Relaxed surfaces of Ni2B (I4/mcm)

Miller indices refer to the conventional cell with roughly a = 5.0 Å, c = 4.2 Å. A slab's termination, or an adsorbate's site, needn't be the most stable one. Unless it was free, the lattice is the bulk crystal's, which may come from another functional.

A (211) slab (8 B and 16 Ni atoms), relaxed in RPBE:
24
Lattice="4.1439 0 0 -0.7966 6.5542 0 0 0 20.9343" pbc="T T F"
B 1.722 4.216 7.22
Ni 0.457 0.884 7.319
Ni -0.348 4.575 7.379
Ni 2.635 2.395 7.474
B 0.626 2.848 7.712
Ni 1.73 6.176 7.794
B 3.553 1.089 9.023
Ni 1.606 4.208 9.246
Ni 1.54 1.451 9.46
Ni -0.397 5.816 9.457
Ni 3.661 3.085 9.76
B 1.722 6.204 9.911
B 0.509 4.547 11.023
Ni 3.512 1.113 11.174
Ni 1.489 2.746 11.474
Ni 2.629 4.936 11.477
Ni 0.626 6.544 11.688
B 3.619 3.109 11.911
Ni 0.501 4.575 13.14
B 2.402 1.349 13.223
Ni 0.393 1.802 13.46
Ni 2.572 3.313 13.615
Ni 2.58 6.176 13.555
B 0.51 6.535 13.714

A (211) slab with H added as an adsorbate (16 B, 1 H and 32 Ni atoms), relaxed in RPBE with the first 24 atoms held:
49
Lattice="3.3473 6.5542 0 -4.9406 6.5542 0 0 0 20.9343" pbc="T T F"
B -2.422 4.216 5.97
B 1.722 4.216 5.97
Ni -0.348 4.575 6.129
Ni -4.484 7.438 6.069
Ni -0.34 7.438 6.069
Ni -1.145 11.129 6.129
Ni -1.508 2.395 6.224
Ni -2.305 8.949 6.224
B 0.626 2.848 6.462
Ni -2.414 6.176 6.544
Ni 1.73 6.176 6.544
B -0.17 9.402 6.462
B -0.591 1.089 7.773
B -1.387 7.643 7.773
Ni -2.538 4.208 7.996
Ni 1.606 4.208 7.996
Ni -0.397 5.816 8.207
Ni -3.401 8.006 8.21
Ni 0.743 8.006 8.21
Ni -1.194 12.37 8.207
Ni -0.483 3.085 8.51
Ni -1.28 9.639 8.51
B -2.422 6.204 8.661
B 1.722 6.204 8.661
B 0.51 4.555 9.772
B -0.289 11.097 9.778
Ni -0.628 1.115 9.923
Ni -1.437 7.677 9.948
Ni -1.518 4.931 10.227
Ni -3.443 9.306 10.229
Ni 0.688 9.3 10.222
Ni -2.315 11.503 10.225
Ni -3.523 6.52 10.442
Ni 0.62 6.561 10.437
B -1.336 9.678 10.621
B -0.52 3.115 10.664
Ni 0.519 4.59 11.882
B -2.533 7.909 11.943
Ni -0.299 11.134 11.941
B 1.616 7.921 11.95
Ni 0.409 1.815 12.206
Ni -1.545 6.198 12.288
Ni 2.582 6.2 12.306
Ni -0.382 8.398 12.266
Ni -1.55 3.325 12.366
Ni -2.35 9.869 12.378
B -3.623 6.552 12.466
B 0.517 6.557 12.46
H -0.808 9.921 13.109

A (211) slab with H added as an adsorbate (16 B, 1 H and 32 Ni atoms), relaxed in RPBE with the first 24 atoms held:
49
Lattice="3.3473 6.5542 0 -4.9406 6.5542 0 0 0 20.9343" pbc="T T F"
B -2.422 4.216 5.97
B 1.722 4.216 5.97
Ni -0.348 4.575 6.129
Ni -4.484 7.438 6.069
Ni -0.34 7.438 6.069
Ni -1.145 11.129 6.129
Ni -1.508 2.395 6.224
Ni -2.305 8.949 6.224
B 0.626 2.848 6.462
Ni -2.414 6.176 6.544
Ni 1.73 6.176 6.544
B -0.17 9.402 6.462
B -0.591 1.089 7.773
B -1.387 7.643 7.773
Ni -2.538 4.208 7.996
Ni 1.606 4.208 7.996
Ni -0.397 5.816 8.207
Ni -3.401 8.006 8.21
Ni 0.743 8.006 8.21
Ni -1.194 12.37 8.207
Ni -0.483 3.085 8.51
Ni -1.28 9.639 8.51
B -2.422 6.204 8.661
B 1.722 6.204 8.661
B 0.515 4.548 9.778
B -0.288 11.108 9.77
Ni -0.641 1.11 9.92
Ni -1.434 7.671 9.914
Ni -1.501 4.935 10.239
Ni -3.449 9.298 10.236
Ni 0.691 9.307 10.216
Ni -2.313 11.507 10.226
Ni -3.52 6.55 10.429
Ni 0.618 6.548 10.431
B -0.517 3.122 10.666
B -1.325 9.675 10.66
Ni 0.498 4.589 11.932
B -2.566 7.901 11.932
Ni -0.288 11.132 11.882
B 1.586 7.885 11.974
Ni 0.349 1.757 12.193
Ni -0.429 8.373 12.187
Ni -1.588 6.187 12.297
Ni -1.583 3.295 12.362
Ni 2.54 6.116 12.414
B 0.457 6.567 12.449
Ni -2.371 9.858 12.395
B -3.658 6.523 12.458
H 1.809 4.672 13.059

A (211) slab with H added as an adsorbate (16 B, 1 H and 32 Ni atoms), relaxed in RPBE with the first 24 atoms held:
49
Lattice="3.3473 6.5542 0 -4.9406 6.5542 0 0 0 20.9343" pbc="T T F"
B -2.422 4.216 5.97
B 1.722 4.216 5.97
Ni -0.348 4.575 6.129
Ni -4.484 7.438 6.069
Ni -0.34 7.438 6.069
Ni -1.145 11.129 6.129
Ni -1.508 2.395 6.224
Ni -2.305 8.949 6.224
B 0.626 2.848 6.462
Ni -2.414 6.176 6.544
Ni 1.73 6.176 6.544
B -0.17 9.402 6.462
B -0.591 1.089 7.773
B -1.387 7.643 7.773
Ni -2.538 4.208 7.996
Ni 1.606 4.208 7.996
Ni -0.397 5.816 8.207
Ni -3.401 8.006 8.21
Ni 0.743 8.006 8.21
Ni -1.194 12.37 8.207
Ni -0.483 3.085 8.51
Ni -1.28 9.639 8.51
B -2.422 6.204 8.661
B 1.722 6.204 8.661
B 0.515 4.553 9.765
B -0.284 11.113 9.767
Ni -0.64 1.114 9.93
Ni -1.428 7.671 9.922
Ni -1.51 4.933 10.228
Ni -3.441 9.303 10.219
Ni 0.69 9.303 10.219
Ni -2.311 11.504 10.227
Ni 0.62 6.55 10.447
Ni -3.52 6.554 10.429
B -0.512 3.121 10.669
B -1.315 9.676 10.652
Ni 0.496 4.553 11.883
B -2.541 7.908 11.947
B 1.604 7.897 11.921
Ni -0.286 11.132 11.877
Ni 0.395 1.805 12.203
Ni -0.401 8.359 12.214
Ni -1.577 6.191 12.284
Ni -1.582 3.292 12.366
Ni 2.622 6.166 12.361
Ni -2.354 9.859 12.353
B -3.631 6.538 12.46
B 0.526 6.537 12.497
H 1.137 5.59 13.249

A (211) slab with CH3 added as an adsorbate (16 B, 1 C, 3 H and 32 Ni atoms), relaxed in RPBE with the first 24 atoms held:
52
Lattice="3.3473 6.5542 0 -4.9406 6.5542 0 0 0 20.9343" pbc="T T F"
B -2.422 4.216 5.97
B 1.722 4.216 5.97
Ni -0.348 4.575 6.129
Ni -4.484 7.438 6.069
Ni -0.34 7.438 6.069
Ni -1.145 11.129 6.129
Ni -1.508 2.395 6.224
Ni -2.305 8.949 6.224
B 0.626 2.848 6.462
Ni -2.414 6.176 6.544
Ni 1.73 6.176 6.544
B -0.17 9.402 6.462
B -0.591 1.089 7.773
B -1.387 7.643 7.773
Ni -2.538 4.208 7.996
Ni 1.606 4.208 7.996
Ni -0.397 5.816 8.207
Ni -3.401 8.006 8.21
Ni 0.743 8.006 8.21
Ni -1.194 12.37 8.207
Ni -0.483 3.085 8.51
Ni -1.28 9.639 8.51
B -2.422 6.204 8.661
B 1.722 6.204 8.661
B 0.527 4.577 9.766
B -0.28 11.113 9.763
Ni -0.636 1.103 9.915
Ni -1.408 7.658 9.911
Ni -1.5 4.931 10.221
Ni -3.435 9.305 10.201
Ni 0.708 9.297 10.208
Ni -2.316 11.501 10.215
Ni -3.514 6.555 10.419
Ni 0.635 6.557 10.58
B -1.309 9.679 10.632
B -0.52 3.097 10.655
Ni 0.509 4.54 11.862
B -2.526 7.937 11.948
B 1.625 7.936 11.873
Ni -0.276 11.142 11.875
Ni 0.419 1.842 12.195
Ni -1.565 6.207 12.24
Ni 2.649 6.21 12.246
Ni -0.409 8.402 12.183
Ni -2.349 9.896 12.336
Ni -1.57 3.327 12.354
B -3.601 6.561 12.448
B 0.572 6.574 12.759
C 0.629 6.419 14.381
H 1.578 5.972 14.732
H -0.183 5.784 14.772
H 0.546 7.406 14.864

A (211) slab with CH3 added as an adsorbate (16 B, 1 C, 3 H and 32 Ni atoms), relaxed in RPBE with the first 24 atoms held:
52
Lattice="3.3473 6.5542 0 -4.9406 6.5542 0 0 0 20.9343" pbc="T T F"
B -2.422 4.216 5.97
B 1.722 4.216 5.97
Ni -0.348 4.575 6.129
Ni -4.484 7.438 6.069
Ni -0.34 7.438 6.069
Ni -1.145 11.129 6.129
Ni -1.508 2.395 6.224
Ni -2.305 8.949 6.224
B 0.626 2.848 6.462
Ni -2.414 6.176 6.544
Ni 1.73 6.176 6.544
B -0.17 9.402 6.462
B -0.591 1.089 7.773
B -1.387 7.643 7.773
Ni -2.538 4.208 7.996
Ni 1.606 4.208 7.996
Ni -0.397 5.816 8.207
Ni -3.401 8.006 8.21
Ni 0.743 8.006 8.21
Ni -1.194 12.37 8.207
Ni -0.483 3.085 8.51
Ni -1.28 9.639 8.51
B -2.422 6.204 8.661
B 1.722 6.204 8.661
B 0.529 4.581 9.757
B -0.283 11.12 9.763
Ni -0.632 1.095 9.919
Ni -1.411 7.662 9.911
Ni -1.503 4.929 10.22
Ni -3.433 9.319 10.192
Ni 0.698 9.3 10.205
Ni -2.307 11.519 10.236
Ni -3.51 6.558 10.428
Ni 0.637 6.555 10.564
B -1.311 9.689 10.629
B -0.531 3.082 10.66
Ni 0.493 4.524 11.84
B 1.633 7.966 11.797
Ni -0.28 11.145 11.881
B -2.521 7.924 11.958
Ni 0.426 1.846 12.185
Ni -0.403 8.383 12.187
Ni -1.554 6.197 12.256
Ni 2.629 6.205 12.341
Ni -2.346 9.884 12.33
Ni -1.579 3.33 12.361
B -3.604 6.558 12.454
B 0.546 6.565 12.706
C 1.105 6.307 14.216
H 2.212 6.085 14.297
H 0.611 5.459 14.708
H 0.973 7.214 14.824
